Relaxed structures: amorphous Co74Zr14Fe12

A learned potential made each cell by melting and quenching, and DFT then relaxed it at 0 K.

A cell of the glass, with its volume free (74 Co, 12 Fe and 14 Zr atoms), relaxed in r2SCAN:
100
Lattice="10.7888 0 0 0 10.7888 0 0 0 10.7888" pbc="T T T"
Co 8.714 2.339 0.04
Co 1.345 4.242 0.313
Fe 7.503 0.252 0.428
Fe 4.538 2.244 0.492
Co 3.042 9.112 0.457
Co 6.575 3.262 0.844
Zr 6.436 6.188 0.928
Zr 10.777 8.336 0.912
Co 8.027 8.699 1.003
Co 2.014 6.652 1.103
Co 1.133 0.033 1.306
Co 5.662 9.184 1.349
Fe 2.113 2.201 1.376
Zr 3.776 4.715 1.369
Co 8.472 4.432 1.489
Fe 10.607 5.528 1.49
Co 10.572 2.908 1.601
Co 3.598 0.145 1.803
Co 9.594 10.744 1.869
Co 4.218 7.561 2.012
Co 5.8 0.948 2.102
Co 8.765 6.666 2.253
Co 2.27 8.728 2.588
Zr 8.367 2.01 2.798
Co 7.353 10.217 2.842
Fe 1.586 4.311 2.865
Co 3.559 2.162 3.2
Co 6.755 7.798 3.153
Co 9.102 8.728 3.221
Zr 5.802 3.353 3.301
Co 0.246 1.459 3.408
Co 2.702 6.38 3.449
Co 5.098 6.071 3.542
Fe 0.271 7.04 3.515
Co 0.385 9.701 3.51
Fe 2.274 0.231 3.765
Co 7.36 5.366 3.766
Zr 4.826 9.754 3.913
Zr 9.845 4.517 4.079
Co 3.554 4.209 4.431
Co 9.241 10.757 4.395
Co 8.683 7.062 4.685
Co 7.02 0.894 4.83
Co 1.3 2.939 4.846
Co 7.341 9.171 5.094
Fe 1.543 5.387 5.264
Zr 2.066 8.266 5.263
Co 7.632 3.304 5.38
Co 6.437 7.007 5.486
Co 3.122 1.742 5.61
Co 4.002 6.377 5.586
Co 5.729 4.783 5.662
Co 0.932 0.132 5.782
Co 5.27 2.431 5.751
Fe 10.074 9.031 5.793
Zr 9.681 1.808 6.102
Co 10.42 6.628 6.073
Co 4.738 8.446 6.217
Co 3.348 10.396 6.212
Co 8.128 5.3 6.382
Co 5.651 10.69 6.437
Co 10.615 4.246 6.632
Co 8.255 10.349 6.87
Co 7.135 1.682 7.139
Co 8.466 7.596 7.107
Co 1.348 2.517 7.184
Zr 3.371 4.295 7.175
Co 6.602 8.782 7.501
Co 1.545 9.026 7.556
Co 6.372 3.798 7.672
Co 1.168 6.319 7.679
Co 3.298 7.017 7.703
Co 10.437 10.489 7.903
Co 2.035 0.546 7.959
Zr 4.509 1.65 8.246
Co 8.764 3.324 8.228
Co 9.532 5.652 8.265
Zr 5.946 6.369 8.268
Fe 10.388 8.076 8.534
Co 0.853 4.21 8.717
Zr 4.057 9.292 8.673
Co 8.644 0.96 8.826
Co 6.544 10.708 8.762
Co 8.391 9.14 9.185
Co 6.703 2.234 9.564
Co 2.847 5.47 9.566
Co 1.998 7.763 9.591
Co 2.822 3.054 9.747
Zr 0.346 1.838 9.799
Co 5.035 4.222 9.753
Co 7.552 4.595 9.794
Co 1.218 9.932 9.765
Co 0.406 6.197 10.009
Co 6.345 8.545 10.027
Fe 8.707 6.823 10.196
Co 2.825 0.696 10.316
Co 9.816 4.32 10.317
Co 4.274 7.112 10.37
Co 9.808 10.432 10.384
Fe 5.109 0.05 10.601

A cell of the glass, with its volume free (74 Co, 12 Fe and 14 Zr atoms), relaxed in r2SCAN:
100
Lattice="10.7782 0 0 0 10.7782 0 0 0 10.7782" pbc="T T T"
Fe 7.959 9.284 0.088
Co 3.422 3.802 0.243
Zr 10.256 4.282 0.164
Co 7.597 0.781 0.384
Co 5.416 1.951 0.464
Co 1.875 5.688 0.546
Co 7.75 3.559 0.847
Zr 10.639 7.473 0.85
Co 4.123 6.056 0.989
Co 3.563 10.53 1.224
Co 9.67 1.498 1.303
Co 2.32 8.521 1.337
Co 0.972 10.685 1.392
Co 6.563 5.942 1.526
Co 5.362 3.849 1.824
Fe 5.739 10.355 1.938
Zr 1.43 2.566 1.958
Co 8.76 5.637 1.952
Fe 7.572 8.076 2.039
Co 9.818 9.576 1.97
Fe 4.882 8.007 2.065
Co 4.037 1.886 2.367
Co 3.013 4.435 2.519
Co 0.484 5.334 2.568
Co 9.502 3.344 2.656
Co 7.918 10.4 2.666
Zr 7.064 1.918 2.838
Fe 2.505 6.856 2.932
Co 2.36 0.353 3.221
Co 4.952 5.652 3.219
Co 9.65 7.525 3.287
Co 1.026 8.934 3.33
Co 7.123 4.37 3.607
Co 3.469 9.206 3.635
Zr 10.382 0.657 3.78
Fe 7.185 6.661 3.867
Co 6.141 9.184 4.041
Fe 4.718 3.362 4.081
Co 9.362 5.185 4.15
Co 0.53 3.706 4.337
Co 2.453 2.326 4.498
Fe 4.56 7.351 4.546
Co 0.564 6.565 4.604
Co 8.461 9.194 4.587
Zr 4.809 0.612 4.759
Fe 8.923 2.858 4.973
Zr 2.779 5.121 5.091
Co 7.584 0.559 5.349
Co 10.702 8.914 5.341
Co 2.251 7.891 5.43
Co 6.601 2.792 5.47
Co 5.461 5.12 5.631
Co 9.146 7.003 5.553
Co 4.242 9.121 6.026
Zr 1.879 0.002 6.085
Co 7.755 4.958 6.083
Co 9.702 0.245 6.201
Co 0.208 2.202 6.187
Zr 6.652 7.565 6.248
Co 4.223 2.664 6.414
Zr 10.389 4.839 6.631
Co 1.995 3.44 6.83
Fe 4.095 6.741 6.919
Co 8.874 8.858 6.946
Fe 6.25 9.988 6.897
Co 0.251 7.414 7.134
Co 6.109 1.424 7.349
Co 8.591 2.526 7.302
Co 3.986 0.172 7.599
Co 6.256 3.764 7.564
Co 1.978 5.958 7.563
Co 2.622 8.494 7.71
Co 4.005 4.513 7.835
Co 0.249 9.56 7.83
Co 8.635 6.579 7.898
Co 6.173 6.111 8.205
Co 0.007 0.971 8.257
Co 2.281 1.706 8.294
Co 4.906 8.414 8.371
Zr 8.272 0.105 8.492
Co 0.036 3.236 8.497
Co 8.385 4.396 8.796
Co 7.241 8.362 8.772
Co 4.467 2.354 8.924
Co 10.637 5.949 9.114
Co 1.961 4.283 9.238
Fe 9.661 8.306 9.21
Co 6.91 2.295 9.39
Co 3.673 6.271 9.375
Co 1.522 7.471 9.499
Zr 1.917 10.134 9.739
Co 9.17 2.155 9.85
Zr 5.368 10.512 9.814
Zr 5.817 4.585 10.112
Co 0.74 1.83 10.353
Co 8.195 6.434 10.364
Co 5.981 7.434 10.517
Co 3.799 8.296 10.467
Co 10.039 10.465 10.469
Co 3.068 1.576 10.674

A cell of the glass, with its volume free (74 Co, 12 Fe and 14 Zr atoms), relaxed in r2SCAN:
100
Lattice="10.7901 0 0 0 10.7901 0 0 0 10.7901" pbc="T T T"
Co 7.01 6.391 0.219
Co 8.428 10.609 0.166
Co 0.882 2.214 0.301
Co 2.433 6.724 0.34
Co 3.358 2.646 0.351
Co 1.629 4.465 0.51
Co 8.418 4.534 0.582
Fe 10.593 5.974 0.901
Co 8.807 7.684 0.91
Co 6.303 8.639 0.875
Co 4.997 6.607 1.314
Co 3.907 8.769 1.293
Fe 10.285 9.478 1.498
Zr 2.134 0.215 1.562
Co 5.23 2.382 1.581
Co 3.683 4.692 1.688
Co 10.442 3.453 1.813
Co 1.385 8.211 1.848
Co 7.183 0.775 1.898
Fe 9.883 1.03 1.897
Co 6.311 4.529 1.982
Co 7.954 2.892 2.111
Fe 7.917 9.357 2.275
Co 5.079 10.666 2.377
Co 2.06 3.146 2.535
Fe 1.156 5.582 2.67
Co 7.331 6.755 2.66
Co 3.169 7.023 2.764
Co 9.095 4.954 3.002
Co 9.922 7.486 3.026
Co 5.476 8.429 3.247
Co 3.513 1.438 3.378
Fe 4.994 5.858 3.545
Co 3.042 9.383 3.466
Co 0.667 1.362 3.63
Co 4.417 3.583 3.721
Co 0.708 9.77 3.699
Co 6.004 1.954 3.842
Co 9.349 10.38 3.885
Co 6.946 10.624 4.137
Co 0.105 3.631 4.16
Co 1.357 7.537 4.224
Fe 6.942 4.427 4.292
Zr 8.595 2.03 4.426
Co 7.859 8.526 4.409
Fe 4.683 10.654 4.738
Zr 2.547 5.025 4.831
Co 8.493 6.331 4.824
Co 10.691 5.795 4.895
Co 6.29 6.915 5.03
Co 2.092 2.581 5.053
Co 2.451 0.256 5.2
Fe 10.038 8.319 5.295
Zr 3.791 7.819 5.467
Co 4.299 2.12 5.79
Co 8.964 4.152 5.799
Co 6.056 9.207 5.828
Co 4.934 5.072 5.856
Zr 10.742 0.551 6.123
Fe 1.501 9.135 6.076
Co 6.359 0.851 6.362
Co 6.471 3.172 6.36
Co 8.252 10.224 6.416
Co 7.151 5.437 6.622
Fe 1.256 6.778 6.628
Co 7.825 7.911 6.739
Zr 0.451 3.686 7.011
Co 8.79 1.941 7.058
Co 3.221 3.808 7.221
Co 2.23 1.646 7.326
Co 5.595 7.257 7.301
Zr 9.636 6.281 7.438
Co 10.221 8.908 7.482
Zr 3.827 10.367 7.507
Co 3.302 6.077 7.603
Co 5.337 4.9 8.144
Co 2.351 8.15 8.126
Co 6.125 9.692 8.067
Co 1.2 10.311 8.334
Co 9.48 0.006 8.645
Fe 7.307 0.878 8.668
Zr 4.83 2.427 8.704
Zr 7.995 3.692 8.664
Co 0.149 1.793 8.757
Co 7.179 6.195 8.779
Co 1.281 5.686 9.044
Co 1.996 3.251 9.206
Zr 7.915 8.664 9.306
Zr 4.682 7.564 9.635
Co 2.502 0.942 9.68
Co 3.526 4.911 9.807
Co 10.489 4.089 9.917
Co 9.238 6.145 9.879
Zr 0.278 8.153 9.899
Co 2.61 9.407 10.225
Co 0.177 0.046 10.487
Co 5.728 4.458 10.487
Zr 5.197 10.726 10.54
Co 9.242 2.08 10.593
Co 6.922 2.264 10.714

A cell of the glass, with its volume free (74 Co, 12 Fe and 14 Zr atoms), relaxed in r2SCAN:
100
Lattice="10.7972 0 0 0 10.7972 0 0 0 10.7972" pbc="T T T"
Fe 7.491 0.702 0.025
Co 0.137 4.02 0.008
Co 5.354 2.284 0.15
Co 1.796 8.316 0.155
Co 3.907 4.773 0.285
Fe 8.856 7.425 0.342
Co 6.14 9.527 0.503
Co 4.383 0.267 0.715
Fe 1.754 5.853 0.837
Zr 4.289 7.472 0.774
Zr 2.536 2.59 0.975
Co 8.593 9.527 1.135
Co 10.751 1.944 1.198
Zr 8.174 3.225 1.159
Fe 10.074 5.655 1.359
Co 0.079 7.958 1.52
Co 2.436 10.099 1.577
Co 0.038 10.3 1.552
Co 7.797 5.739 1.708
Co 8.786 0.895 1.995
Co 5.553 5.493 2.019
Co 6.599 7.778 2.125
Co 6.175 1.181 2.193
Fe 4.894 3.262 2.258
Co 0.681 4.058 2.423
Co 2.473 7.958 2.533
Fe 3.04 5.394 2.783
Fe 4.798 9.476 2.773
Co 3.832 0.937 2.931
Co 7.209 10.037 2.954
Co 1.216 0.865 3.133
Co 0.666 6.467 3.13
Co 7.104 3.76 3.352
Zr 8.911 7.895 3.431
Co 9.357 5.174 3.556
Co 4.603 7.019 3.644
Co 0.561 9.052 3.75
Zr 9.875 2.576 3.911
Co 9.624 10.662 3.861
Co 7.007 6.046 4.018
Co 7.502 1.339 4.146
Zr 2.518 3.056 4.171
Co 5.021 4.641 4.226
Fe 2.663 9.918 4.153
Co 5.296 2.208 4.437
Co 6.339 8.415 4.511
Co 0.766 4.935 4.823
Co 2.157 7.264 4.758
Co 5.363 10.705 4.839
Co 3.133 1.013 5.281
Co 10.553 7.14 5.282
Co 4.069 8.563 5.361
Co 7.683 10.129 5.42
Fe 3.182 5.371 5.482
Fe 0.755 0.569 5.579
Co 6.966 3.635 5.606
Co 9.823 9.353 5.852
Co 9.217 1.092 5.999
Co 10.786 3.223 6.18
Zr 8.874 5.33 6.23
Zr 5.64 6.422 6.249
Co 8.04 7.838 6.151
Co 4.731 3.62 6.345
Co 1.264 8.77 6.266
Co 6.864 1.413 6.494
Co 4.61 1.463 6.949
Co 5.821 9.378 6.859
Zr 2.223 2.821 7.345
Zr 1.151 6.037 7.324
Co 8.605 3.014 7.447
Zr 2.943 10.329 7.437
Co 3.5 7.618 7.456
Co 3.65 5.131 7.748
Co 9.88 7.626 7.78
Co 10.628 1.523 7.855
Co 6.456 4.37 7.87
Fe 10.595 10.032 7.947
Co 7.21 6.853 8.122
Fe 8.365 0.782 8.285
Co 10.699 3.978 8.438
Co 1.47 8.415 8.63
Co 5.265 8.316 8.942
Zr 5.622 0.343 8.964
Co 4.568 3.328 9.021
Zr 7.979 9.078 9.063
Co 5.177 5.945 9.168
Co 7.091 2.671 9.297
Co 3.219 1.363 9.457
Zr 8.627 5.243 9.479
Co 2.843 6.667 9.514
Co 2.099 4.409 9.55
Co 0.98 2.061 9.732
Co 9.362 2.522 9.782
Co 0.222 6.509 9.902
Co 3.548 9.506 9.905
Co 10.449 8.882 10.149
Co 1.416 10.602 10.113
Co 9.825 0.339 10.288
Co 6.692 6.946 10.607
Co 6.205 4.553 10.677
